Relaxed surfaces of CoCuZr2Sn2 (P-4m2)

Miller indices refer to the conventional cell with roughly a = 4.3 Å, c = 6.1 Å. A slab's termination, or an adsorbate's site, needn't be the most stable one. Unless it was free, the lattice is the bulk crystal's, which may come from another functional.

A (001) slab with CO added as an adsorbate (CCo4Cu4OSn8Zr8), relaxed in r2SCAN with the first 17 atoms held:
26
Lattice="6.1332 0 0 0 6.1332 0 0 0 27.3523" pbc="T T F"
Cu 3.067 0 6.413
Sn 1.501 1.566 7.719
Sn 4.633 4.567 7.719
Zr 4.649 1.582 7.93
Zr 1.485 4.551 7.93
Co 0 0 9.369
Co 3.067 3.067 9.369
Zr 1.538 1.528 10.77
Zr 4.595 4.605 10.77
Sn 4.602 1.535 10.898
Sn 1.532 4.598 10.898
Cu 3.067 0 12.427
Cu 0 3.067 12.425
Sn 1.535 1.532 13.955
Sn 4.598 4.602 13.955
Zr 4.605 1.538 14.082
Zr 1.528 4.595 14.082
Co 0.018 0.016 15.52
Co 3.049 3.047 15.522
Zr 1.683 1.384 17.007
Sn 4.728 1.642 17.02
Sn 1.428 4.475 17.022
Zr 4.376 4.827 17.049
C 3.121 6.083 18.272
Cu 6.098 3.105 18.539
O 2.372 0.702 18.972
